Relaxed structures: Pm-3m BaZrO3(100) on P4/nmm LaSF(001)

1 cell of BaZrO3(100) on 1 of LaSF(001), with [001] along [100]; the film is strained by −3.7% and −3.7% in the plane and +2.2% along its normal. The learned potential PET-MAD placed the film on the substrate, for up to three pairs of terminations. DFT then relaxed up to 6 Å on each side of the interface, with the rest of the substrate held and the rest of the film rigid, and the same atoms of each slab alone.

The interface (5 Ba, 6 F, 6 La, 15 O, 6 S and 5 Zr atoms), relaxed in r2SCAN+rVV10:
43
Lattice="4.0386 0 0 0 4.0386 0 0 0 53.76" pbc="T T F"
S 2.022 0.001 6.672
La 0.004 2.014 7.567
F 2.022 2.016 9.183
F 0.006 4.034 9.185
La 2.022 4.037 10.789
S 0 2.019 11.612
S 2.019 0 13.718
La 0 2.019 14.54
F 0 0 16.131
F 2.019 2.019 16.131
La 2.019 0 17.723
S 0 2.019 18.545
S 2.019 0 20.65
La 4.038 2.02 21.475
F 2.018 2.025 23.053
F 4.037 4.029 23.071
La 2.017 0.044 24.669
S 4.036 2.016 25.406
O 2.016 0.43 27.289
Zr 4.035 0.665 27.84
O 4.035 2.649 28.301
O 4.036 0.653 29.971
Ba 2.015 2.693 30.03
O 2.017 0.663 32.063
Zr 4.035 0.665 32.129
O 0 2.683 32.217
O 4.035 0.664 34.271
Ba 2.016 2.683 34.271
O 2.016 0.664 36.415
Zr 4.035 0.664 36.415
O 4.035 2.683 36.415
O 4.035 0.664 38.559
Ba 2.016 2.683 38.559
O 2.016 0.664 40.703
Zr 4.035 0.664 40.703
O 4.035 2.683 40.703
O 4.035 0.664 42.835
Ba 2.015 2.682 42.82
O 2.011 0.653 44.999
Zr 4.032 0.662 45.016
O 4.023 2.68 44.996
Ba 2.018 2.683 47.019
O 4.029 0.66 47.104

The strained slab of Pm-3m BaZrO3(100) alone (5 Ba, 15 O and 5 Zr atoms), relaxed in r2SCAN+rVV10:
25
Lattice="4.0386 0 0 0 4.0386 0 0 0 33.6" pbc="T T F"
O 2.014 0.666 7.108
Zr 4.031 0.667 7.334
O 4.036 2.688 7.458
Ba 2.012 2.687 9.341
O 4.032 0.666 9.378
O 2.013 0.658 11.482
Zr 4.031 0.666 11.531
O 4.037 2.684 11.571
O 4.032 0.668 13.659
Ba 2.013 2.687 13.659
O 2.013 0.668 15.803
Zr 4.032 0.668 15.803
O 4.032 2.687 15.803
O 4.032 0.668 17.946
Ba 2.013 2.687 17.946
O 2.013 0.668 20.09
Zr 4.032 0.668 20.09
O 4.032 2.687 20.09
O 4.032 0.667 22.222
Ba 2.012 2.686 22.207
O 2.008 0.656 24.387
Zr 4.029 0.665 24.404
O 4.02 2.683 24.384
Ba 2.015 2.687 26.407
O 4.026 0.663 26.492

The interface (5 Ba, 6 F, 6 La, 15 O, 6 S and 5 Zr atoms), relaxed in r2SCAN+rVV10:
43
Lattice="4.0386 0 0 0 4.0386 0 0 0 56" pbc="T T F"
S 2.022 0.001 7.427
La 0.004 2.014 8.323
F 2.022 2.016 9.938
F 0.006 4.034 9.94
La 2.022 4.037 11.544
S 0 2.019 12.368
S 2.019 0 14.473
La 0 2.019 15.295
F 0 0 16.887
F 2.019 2.019 16.887
La 2.019 0 18.478
S 0 2.019 19.3
S 2.019 0 21.406
La 4.038 2.019 22.237
F 2.018 2.022 23.836
F 4.037 4.038 23.836
La 2.017 0.001 25.445
S 4.036 2.021 26.211
O 2.013 4.034 29.151
Ba 4.031 2.015 29.311
O 2.012 2.014 31.322
Zr 2.012 4.034 31.276
O 4.031 4.033 31.322
Ba 4.031 2.014 33.47
O 2.012 4.034 33.452
O 2.012 2.014 35.593
Zr 2.012 4.033 35.593
O 4.031 4.033 35.593
Ba 4.031 2.014 37.736
O 2.012 4.033 37.736
O 2.012 2.014 39.88
Zr 2.012 4.033 39.88
O 4.031 4.033 39.88
Ba 4.031 2.014 42.024
O 2.012 4.033 42.024
O 2.022 2.014 44.155
Zr 2.011 4.033 44.15
O 4.033 4.034 44.157
O 2.014 4.031 46.305
Ba 4.03 2.013 46.355
Zr 2.011 4.031 48.339
O 2.02 2.011 48.38
O 4.034 4.028 48.402

The strained slab of Pm-3m BaZrO3(100) alone (5 Ba, 15 O and 5 Zr atoms), relaxed in r2SCAN+rVV10:
25
Lattice="4.0386 0 0 0 4.0386 0 0 0 33.6" pbc="T T F"
O 2.006 4.026 7.194
Ba 4.028 2.008 7.279
O 2.009 2.007 9.304
Zr 2.007 4.027 9.285
O 4.027 4.021 9.303
Ba 4.027 2.009 11.478
O 2.009 4.027 11.466
O 2.008 2.009 13.597
Zr 2.008 4.028 13.597
O 4.027 4.028 13.597
Ba 4.027 2.009 15.741
O 2.008 4.028 15.741
O 2.008 2.009 17.885
Zr 2.008 4.028 17.885
O 4.027 4.028 17.885
Ba 4.027 2.009 20.028
O 2.008 4.028 20.028
O 2.018 2.01 22.16
Zr 2.008 4.028 22.155
O 4.03 4.029 22.162
O 2.01 4.027 24.309
Ba 4.027 2.008 24.36
Zr 2.007 4.026 26.344
O 2.016 2.006 26.385
O 4.03 4.023 26.406
